Relaxed structures from a DFT study of these cases:
- tris(dimethylamino)silane adsorbed on a full inhibitor layer of aniline (bound by aniline → C6H6N* + ½ H2; 1.9 per nm²) on bare Ru(0001)
- the reaction SiH(NMe2)3 → Si(NMe2)3* + H* (SiH(NMe2)3 = tris(dimethylamino)silane) at a full inhibitor layer of aniline (bound by aniline → C6H6N* + ½ H2; 1.9 per nm²) on bare Ru(0001)
- the reaction [C6H5N]H* + SiH(NMe2)3 → [C6H5N]SiH(NMe2)2* + HNMe2 (SiH(NMe2)3 = tris(dimethylamino)silane) at a full inhibitor layer of aniline (bound by aniline → C6H6N* + ½ H2; 1.9 per nm²) on bare Ru(0001)
- tris(dimethylamino)silane adsorbed on a full inhibitor layer of aniline (bound by aniline → C6H6N* + ½ H2; 1.9 per nm²), less one molecule per cell, on bare Ru(0001)
- the reaction SiH(NMe2)3 → Si(NMe2)3* + H* (SiH(NMe2)3 = tris(dimethylamino)silane) at a full inhibitor layer of aniline (bound by aniline → C6H6N* + ½ H2; 1.9 per nm²), less one molecule per cell, on bare Ru(0001)

They can include metastable forms and reference structures, such as a clean host or a free molecule. Learned potentials proposed many of the starting structures, and made any amorphous part.

A slab (C18H31N5Ru100Si), relaxed in r2SCAN+rVV10 with the first 50 atoms held:
155
Lattice="13.485 0 0 -6.7425 11.6784 0 0 0 25" pbc="T T F"
Ru 0 1.557 6
Ru 2.697 1.557 6
Ru 5.394 1.557 6
Ru 8.091 1.557 6
Ru 10.788 1.557 6
Ru -1.349 3.893 6
Ru 1.348 3.893 6
Ru 4.045 3.893 6
Ru 6.742 3.893 6
Ru 9.439 3.893 6
Ru -2.697 6.229 6
Ru 0 6.229 6
Ru 2.697 6.229 6
Ru 5.394 6.229 6
Ru 8.091 6.229 6
Ru -4.046 8.564 6
Ru -1.349 8.564 6
Ru 1.348 8.564 6
Ru 4.045 8.564 6
Ru 6.742 8.564 6
Ru -5.394 10.9 6
Ru -2.697 10.9 6
Ru 0 10.9 6
Ru 2.697 10.9 6
Ru 5.394 10.9 6
Ru 1.348 0.779 8.126
Ru 4.045 0.779 8.126
Ru 6.742 0.779 8.126
Ru 9.439 0.779 8.126
Ru 12.136 0.779 8.126
Ru 0 3.114 8.126
Ru 2.697 3.114 8.126
Ru 5.394 3.114 8.126
Ru 8.091 3.114 8.126
Ru 10.788 3.114 8.126
Ru -1.349 5.45 8.126
Ru 1.348 5.45 8.126
Ru 4.045 5.45 8.126
Ru 6.742 5.45 8.126
Ru 9.439 5.45 8.126
Ru -2.697 7.786 8.126
Ru 0 7.786 8.126
Ru 2.697 7.786 8.126
Ru 5.394 7.786 8.126
Ru 8.091 7.786 8.126
Ru -4.046 10.121 8.126
Ru -1.349 10.121 8.126
Ru 1.348 10.121 8.126
Ru 4.045 10.121 8.126
Ru 6.742 10.121 8.126
Ru 2.692 1.563 10.244
Ru 1.348 3.896 10.247
Ru 4.053 3.892 10.245
Ru 5.391 6.229 10.226
Ru -1.346 8.555 10.245
Ru 4.041 8.567 10.241
Ru -5.394 10.903 10.249
Ru -2.695 10.903 10.226
Ru -0.006 1.567 10.256
Ru 5.396 1.551 10.263
Ru 8.101 1.554 10.256
Ru 10.795 1.557 10.262
Ru -1.343 3.893 10.252
Ru 6.747 3.882 10.252
Ru 9.446 3.896 10.255
Ru -2.7 6.226 10.259
Ru 0.008 6.228 10.261
Ru 2.701 6.233 10.252
Ru 8.089 6.231 10.27
Ru -4.042 8.561 10.26
Ru 1.349 8.564 10.257
Ru 6.745 8.561 10.25
Ru -0.003 10.905 10.262
Ru 2.702 10.912 10.259
Ru 5.4 10.898 10.255
Ru 12.153 0.745 12.311
Ru 1.323 0.816 12.298
Ru 4.027 0.827 12.324
Ru 9.459 0.751 12.296
Ru 0.043 3.127 12.296
Ru 2.652 3.138 12.282
Ru 5.407 3.114 12.294
Ru 8.119 3.102 12.281
Ru 1.331 5.442 12.299
Ru 4.031 5.437 12.337
Ru 6.772 5.411 12.331
Ru 9.474 5.444 12.289
Ru -1.33 5.473 12.301
Ru -2.669 7.738 12.301
Ru 0.035 7.753 12.294
Ru 2.656 7.819 12.312
Ru 5.381 7.83 12.322
Ru -4.054 10.128 12.316
Ru -1.321 10.081 12.327
Ru 1.398 10.104 12.29
Ru 6.727 10.149 12.281
Ru 4.033 10.154 12.295
Ru 6.776 0.793 12.361
Ru 10.797 3.122 12.385
Ru 8.112 7.79 12.355
H 10.723 3.008 14.168
C 2.952 0.054 14.413
C 5.512 4.86 14.434
C 4.303 7.006 14.426
C 6.793 6.999 14.444
C -2.635 9.567 14.431
C -1.301 11.671 14.444
C 4.203 0.749 14.456
N 6.609 0.689 14.496
C 4.266 5.573 14.485
C 6.768 5.552 14.479
C 5.542 7.732 14.456
N 7.962 7.697 14.494
C -1.358 10.221 14.478
C -3.864 10.301 14.467
H 12.248 0.329 14.607
H 7.379 0.065 14.746
H 2.056 0.618 14.681
H 5.51 3.801 14.704
H 8.721 7.062 14.746
H 3.396 7.548 14.7
H -2.671 8.507 14.695
H -0.98 6.008 14.81
H -4.75 9.806 14.847
H -0.187 1.726 14.948
H 4.247 1.75 14.873
H 8.513 2.249 14.948
H 7.653 5.049 14.855
H 3.393 5.086 14.906
H 5.565 8.736 14.868
H -0.501 9.686 14.876
C 12.652 0.982 15.419
H -2.65 5.855 15.384
H 0.691 4.224 15.571
Si 11.009 3.138 15.708
C -1.606 5.722 15.676
H 7.431 3.319 15.838
C 8.333 2.708 15.925
H 13.273 0.333 16.052
N -1.36 4.357 16.091
N 11.598 1.602 16.181
H 3.498 11.646 16.16
N 9.473 3.506 16.334
C 0.028 4.12 16.444
H -1.375 6.421 16.492
H 8.103 1.904 16.636
C 10.76 0.632 16.865
H 0.146 3.123 16.865
H 0.344 4.85 17.199
H 8.434 5.031 17.342
H 11.38 0.009 17.519
H 10.02 1.138 17.483
C 9.242 4.309 17.518
H 10.145 4.856 17.787
H 8.948 3.688 18.376

A slab (C18H31N5Ru100Si), relaxed in r2SCAN+rVV10 with the first 50 atoms held:
155
Lattice="13.485 0 0 -6.7425 11.6784 0 0 0 25" pbc="T T F"
Ru 0 1.557 6
Ru 2.697 1.557 6
Ru 5.394 1.557 6
Ru 8.091 1.557 6
Ru 10.788 1.557 6
Ru -1.349 3.893 6
Ru 1.348 3.893 6
Ru 4.045 3.893 6
Ru 6.742 3.893 6
Ru 9.439 3.893 6
Ru -2.697 6.229 6
Ru 0 6.229 6
Ru 2.697 6.229 6
Ru 5.394 6.229 6
Ru 8.091 6.229 6
Ru -4.046 8.564 6
Ru -1.349 8.564 6
Ru 1.348 8.564 6
Ru 4.045 8.564 6
Ru 6.742 8.564 6
Ru -5.394 10.9 6
Ru -2.697 10.9 6
Ru 0 10.9 6
Ru 2.697 10.9 6
Ru 5.394 10.9 6
Ru 1.348 0.779 8.126
Ru 4.045 0.779 8.126
Ru 6.742 0.779 8.126
Ru 9.439 0.779 8.126
Ru 12.136 0.779 8.126
Ru 0 3.114 8.126
Ru 2.697 3.114 8.126
Ru 5.394 3.114 8.126
Ru 8.091 3.114 8.126
Ru 10.788 3.114 8.126
Ru -1.349 5.45 8.126
Ru 1.348 5.45 8.126
Ru 4.045 5.45 8.126
Ru 6.742 5.45 8.126
Ru 9.439 5.45 8.126
Ru -2.697 7.786 8.126
Ru 0 7.786 8.126
Ru 2.697 7.786 8.126
Ru 5.394 7.786 8.126
Ru 8.091 7.786 8.126
Ru -4.046 10.121 8.126
Ru -1.349 10.121 8.126
Ru 1.348 10.121 8.126
Ru 4.045 10.121 8.126
Ru 6.742 10.121 8.126
Ru 2.686 1.565 10.243
Ru 1.35 3.899 10.22
Ru 4.054 3.89 10.247
Ru 2.701 6.234 10.239
Ru 5.393 6.226 10.224
Ru -1.351 8.56 10.243
Ru 1.347 8.566 10.246
Ru 4.039 8.56 10.245
Ru -5.39 10.905 10.249
Ru -2.694 10.903 10.23
Ru 2.701 10.905 10.24
Ru 5.394 10.899 10.242
Ru -0.012 1.563 10.266
Ru 5.395 1.55 10.261
Ru 8.094 1.552 10.254
Ru 10.803 1.568 10.262
Ru -1.349 3.886 10.254
Ru 6.741 3.882 10.251
Ru 9.442 3.893 10.255
Ru -2.7 6.23 10.259
Ru 0.008 6.217 10.26
Ru 8.086 6.232 10.27
Ru -4.046 8.562 10.263
Ru 6.744 8.559 10.259
Ru -0.007 10.906 10.257
Ru 1.359 0.813 12.287
Ru 9.44 0.761 12.265
Ru 2.672 3.124 12.269
Ru 5.398 3.115 12.296
Ru 8.113 3.099 12.273
Ru 4.025 5.433 12.335
Ru 6.774 5.402 12.347
Ru -1.339 5.506 12.304
Ru 1.34 5.463 12.302
Ru 9.466 5.456 12.281
Ru -2.67 7.74 12.299
Ru 0.031 7.761 12.29
Ru 2.64 7.802 12.302
Ru 5.38 7.817 12.311
Ru -4.042 10.14 12.319
Ru -1.314 10.08 12.328
Ru 1.394 10.095 12.272
Ru 4.019 10.114 12.269
Ru 6.74 10.13 12.274
Ru 12.126 0.707 12.387
Ru 4.019 0.831 12.354
Ru 6.794 0.787 12.356
Ru 0.003 3.074 12.423
Ru 10.75 3.166 12.406
Ru 8.103 7.798 12.364
H 0.071 4.614 13.366
Si -1.017 2.341 14.439
C 5.592 4.793 14.433
C 4.266 6.865 14.425
C 6.759 6.999 14.442
C 5.467 7.658 14.441
C -2.576 9.618 14.434
C 3.113 0.155 14.452
N 6.784 0.643 14.512
C 4.387 0.789 14.48
C 4.305 5.437 14.483
C 6.805 5.552 14.493
N 7.888 7.765 14.501
C -1.274 10.22 14.479
C -3.777 10.399 14.469
C -1.148 11.666 14.455
N 12.05 0.558 14.622
H 9.934 0.378 14.656
N 10.89 3.262 14.672
H 5.653 3.74 14.714
H 3.335 7.358 14.707
H -2.649 8.561 14.694
H 6.408 10.432 14.713
H 0.787 11.65 14.706
H 2.275 0.775 14.755
H 9.153 2.022 14.777
H 8.676 7.183 14.785
H 4.478 1.791 14.886
H 1.618 3.408 14.894
H 3.461 4.901 14.902
H -1.363 4.996 14.871
H 7.703 5.094 14.89
H 5.428 8.64 14.897
H -0.437 9.643 14.863
H -4.671 9.941 14.879
H 4.07 10.561 14.883
H 0.615 0.23 14.965
H 10.382 5.286 14.99
C 4.075 11.634 15.129
C 6.406 11.436 15.169
C 9.662 2.797 15.342
C -2.3 4.586 15.253
H 8.965 3.637 15.401
N -0.063 2.644 15.86
C 1.224 3.295 15.908
H 10.738 0.061 16.221
H -2.227 4.514 16.346
H 6.299 11.317 16.255
H 9.857 2.454 16.365
H 1.167 4.297 16.362
H 1.94 2.704 16.5
H 11.934 1.847 17.11
C -0.582 2.346 17.177
H 0.096 1.685 17.736
H -0.717 3.257 17.781

A slab (C18H31N5Ru100Si), relaxed in r2SCAN+rVV10 with the first 50 atoms held:
155
Lattice="13.485 0 0 -6.7425 11.6784 0 0 0 25" pbc="T T F"
Ru 0 1.557 6
Ru 2.697 1.557 6
Ru 5.394 1.557 6
Ru 8.091 1.557 6
Ru 10.788 1.557 6
Ru -1.349 3.893 6
Ru 1.348 3.893 6
Ru 4.045 3.893 6
Ru 6.742 3.893 6
Ru 9.439 3.893 6
Ru -2.697 6.229 6
Ru 0 6.229 6
Ru 2.697 6.229 6
Ru 5.394 6.229 6
Ru 8.091 6.229 6
Ru -4.046 8.564 6
Ru -1.349 8.564 6
Ru 1.348 8.564 6
Ru 4.045 8.564 6
Ru 6.742 8.564 6
Ru -5.394 10.9 6
Ru -2.697 10.9 6
Ru 0 10.9 6
Ru 2.697 10.9 6
Ru 5.394 10.9 6
Ru 1.348 0.779 8.126
Ru 4.045 0.779 8.126
Ru 6.742 0.779 8.126
Ru 9.439 0.779 8.126
Ru 12.136 0.779 8.126
Ru 0 3.114 8.126
Ru 2.697 3.114 8.126
Ru 5.394 3.114 8.126
Ru 8.091 3.114 8.126
Ru 10.788 3.114 8.126
Ru -1.349 5.45 8.126
Ru 1.348 5.45 8.126
Ru 4.045 5.45 8.126
Ru 6.742 5.45 8.126
Ru 9.439 5.45 8.126
Ru -2.697 7.786 8.126
Ru 0 7.786 8.126
Ru 2.697 7.786 8.126
Ru 5.394 7.786 8.126
Ru 8.091 7.786 8.126
Ru -4.046 10.121 8.126
Ru -1.349 10.121 8.126
Ru 1.348 10.121 8.126
Ru 4.045 10.121 8.126
Ru 6.742 10.121 8.126
Ru 2.69 1.563 10.245
Ru -1.342 3.893 10.249
Ru 1.35 3.896 10.247
Ru 4.051 3.892 10.246
Ru 5.391 6.228 10.226
Ru -1.347 8.554 10.245
Ru 4.04 8.565 10.241
Ru -2.697 10.901 10.225
Ru -0.008 1.565 10.253
Ru 5.396 1.551 10.262
Ru 8.099 1.554 10.255
Ru 10.795 1.558 10.258
Ru 6.746 3.882 10.253
Ru 9.445 3.895 10.255
Ru -2.699 6.224 10.258
Ru 0.006 6.226 10.262
Ru 2.7 6.233 10.251
Ru 8.088 6.23 10.269
Ru -4.044 8.561 10.261
Ru 1.35 8.565 10.257
Ru 6.743 8.561 10.251
Ru -5.393 10.901 10.251
Ru -0.002 10.904 10.263
Ru 2.7 10.91 10.261
Ru 5.399 10.902 10.254
Ru 12.148 0.748 12.299
Ru 1.316 0.815 12.301
Ru 4.026 0.827 12.318
Ru 9.465 0.752 12.296
Ru 0.039 3.124 12.295
Ru 2.651 3.138 12.281
Ru 5.406 3.113 12.294
Ru 8.119 3.1 12.283
Ru 1.327 5.442 12.301
Ru 4.029 5.436 12.338
Ru 6.773 5.41 12.331
Ru 9.475 5.444 12.289
Ru -1.326 5.471 12.297
Ru -2.669 7.735 12.3
Ru 0.033 7.75 12.295
Ru 2.655 7.818 12.313
Ru 5.381 7.826 12.317
Ru -4.054 10.128 12.317
Ru -1.322 10.08 12.322
Ru 1.398 10.103 12.292
Ru 4.04 10.158 12.298
Ru 6.718 10.156 12.286
Ru 6.773 0.791 12.359
Ru 10.804 3.121 12.384
Ru 8.109 7.789 12.355
H 10.764 3.095 14.161
C 2.934 0.053 14.408
C 4.188 0.746 14.45
C 5.511 4.841 14.439
C 4.291 6.98 14.428
C 6.782 6.985 14.441
C -2.658 9.565 14.436
C -1.317 11.666 14.439
N 6.594 0.682 14.488
C 4.262 5.548 14.489
C 6.764 5.538 14.482
C 5.527 7.712 14.451
N 7.946 7.692 14.489
C -1.378 10.216 14.475
C -3.883 10.301 14.47
H 7.363 0.06 14.744
H 2.04 0.618 14.676
H 5.514 3.783 14.709
H 8.708 7.063 14.749
H 3.382 7.517 14.702
H -2.697 8.507 14.703
H 8.605 2.284 14.814
H -4.776 9.808 14.837
H 4.232 1.747 14.865
H 7.65 5.038 14.861
H 3.387 5.053 14.896
H 5.545 8.716 14.86
H -0.521 9.679 14.872
H 12.962 0.494 14.984
H -1.277 6.418 14.993
H 0.132 2.125 15.112
H -2.925 5.922 15.401
H 0.625 4.796 15.65
C -0.378 1.341 15.678
Si 11.091 3.247 15.691
C 8.415 2.645 15.833
H 7.479 3.211 15.818
C -1.897 5.943 15.771
N -1.442 4.6 16.069
H 4.055 11.647 16.09
N 11.847 1.809 16.212
N 9.515 3.463 16.3
H 0.286 1.004 16.488
H 8.24 1.765 16.467
C -0.053 4.565 16.486
H -1.859 6.57 16.673
C 11.085 0.734 16.826
H 0.202 3.587 16.89
H 10.184 1.123 17.297
H 0.113 5.31 17.273
H 8.387 4.777 17.491
H 11.69 0.249 17.6
C 9.253 4.109 17.573
H 10.117 4.697 17.884
H 9.033 3.377 18.363

A slab (C18H31N5Ru100Si), relaxed in r2SCAN+rVV10 with the first 50 atoms held:
155
Lattice="13.485 0 0 -6.7425 11.6784 0 0 0 25" pbc="T T F"
Ru 0 1.557 6
Ru 2.697 1.557 6
Ru 5.394 1.557 6
Ru 8.091 1.557 6
Ru 10.788 1.557 6
Ru -1.349 3.893 6
Ru 1.348 3.893 6
Ru 4.045 3.893 6
Ru 6.742 3.893 6
Ru 9.439 3.893 6
Ru -2.697 6.229 6
Ru 0 6.229 6
Ru 2.697 6.229 6
Ru 5.394 6.229 6
Ru 8.091 6.229 6
Ru -4.046 8.564 6
Ru -1.349 8.564 6
Ru 1.348 8.564 6
Ru 4.045 8.564 6
Ru 6.742 8.564 6
Ru -5.394 10.9 6
Ru -2.697 10.9 6
Ru 0 10.9 6
Ru 2.697 10.9 6
Ru 5.394 10.9 6
Ru 1.348 0.779 8.126
Ru 4.045 0.779 8.126
Ru 6.742 0.779 8.126
Ru 9.439 0.779 8.126
Ru 12.136 0.779 8.126
Ru 0 3.114 8.126
Ru 2.697 3.114 8.126
Ru 5.394 3.114 8.126
Ru 8.091 3.114 8.126
Ru 10.788 3.114 8.126
Ru -1.349 5.45 8.126
Ru 1.348 5.45 8.126
Ru 4.045 5.45 8.126
Ru 6.742 5.45 8.126
Ru 9.439 5.45 8.126
Ru -2.697 7.786 8.126
Ru 0 7.786 8.126
Ru 2.697 7.786 8.126
Ru 5.394 7.786 8.126
Ru 8.091 7.786 8.126
Ru -4.046 10.121 8.126
Ru -1.349 10.121 8.126
Ru 1.348 10.121 8.126
Ru 4.045 10.121 8.126
Ru 6.742 10.121 8.126
Ru 2.686 1.558 10.244
Ru 1.352 3.898 10.238
Ru 6.744 3.883 10.248
Ru 0.009 6.224 10.243
Ru 5.39 6.227 10.223
Ru -1.349 8.557 10.242
Ru 1.348 8.569 10.245
Ru 4.043 8.561 10.234
Ru -5.399 10.908 10.248
Ru -2.695 10.898 10.227
Ru 5.397 10.901 10.226
Ru 5.393 1.549 10.263
Ru -0.01 1.568 10.268
Ru 8.093 1.556 10.255
Ru 10.796 1.567 10.258
Ru -1.349 3.88 10.259
Ru 4.049 3.892 10.256
Ru 9.443 3.899 10.253
Ru -2.695 6.231 10.26
Ru 2.706 6.234 10.257
Ru 8.088 6.238 10.266
Ru -4.044 8.566 10.263
Ru 6.747 8.562 10.251
Ru -0.005 10.902 10.254
Ru 2.708 10.907 10.258
Ru 9.428 0.748 12.296
Ru 1.329 0.78 12.295
Ru 4.033 0.811 12.314
Ru 6.765 0.802 12.346
Ru 2.687 3.124 12.273
Ru 5.394 3.11 12.296
Ru 8.103 3.115 12.27
Ru 6.77 5.417 12.315
Ru -1.347 5.489 12.275
Ru 1.354 5.477 12.274
Ru 9.468 5.457 12.282
Ru -2.66 7.744 12.305
Ru 0.041 7.746 12.278
Ru 2.661 7.833 12.304
Ru 5.388 7.833 12.318
Ru -4.052 10.134 12.332
Ru -1.307 10.063 12.347
Ru 1.388 10.097 12.282
Ru 4.034 10.132 12.296
Ru 6.739 10.154 12.28
Ru 12.175 0.804 12.422
Ru 10.727 3.137 12.404
Ru 0.059 3.16 12.391
Ru 4.029 5.437 12.356
Ru 8.107 7.79 12.359
H 4.156 11.627 13.38
C 4.18 0.63 14.444
Si 12.269 2.063 14.44
C 5.379 4.87 14.439
C 6.758 6.953 14.439
C 4.27 7.065 14.425
C 5.537 7.737 14.449
C -2.369 9.442 14.424
C -3.737 11.474 14.435
C -1.255 11.675 14.439
N 6.597 0.79 14.486
C 6.67 5.507 14.463
C 4.173 5.636 14.504
N 7.946 7.618 14.496
C -3.669 10.055 14.474
C -1.173 10.226 14.49
N 0.096 3.345 14.634
H -0.808 5.275 14.57
H 2.057 0.23 14.724
N 10.67 2.943 14.665
H 5.341 3.816 14.724
H 8.693 6.962 14.729
H 3.387 7.646 14.695
H -2.297 8.384 14.688
H 7.405 0.23 14.758
H 9.765 1.011 14.75
H 2.203 3.277 14.772
H 4.124 1.615 14.897
H 8.641 2.382 14.902
H -2.571 5.047 14.896
H 7.504 4.956 14.883
H 3.283 5.196 14.937
H 0.91 5.263 14.888
H 5.602 8.738 14.86
H -4.508 9.48 14.851
H -0.253 9.782 14.858
H 6.102 10.966 14.873
H 1.372 1.749 15.139
C -0.027 4.727 15.098
C 9.64 2.014 15.169
C 1.319 2.824 15.251
C 10.438 4.205 15.387
H 9.364 4.404 15.384
N 12.468 1.083 15.86
C 5.989 11.343 15.894
H -0.218 4.773 16.181
H 9.706 1.929 16.262
H 1.339 3.06 16.323
H 10.761 4.141 16.434
H 5.173 10.784 16.377
H 6.914 11.122 16.449
H -1.2 2.751 17.124
C 12.429 1.67 17.181
H -0.12 1.489 17.73
H 11.611 1.256 17.789
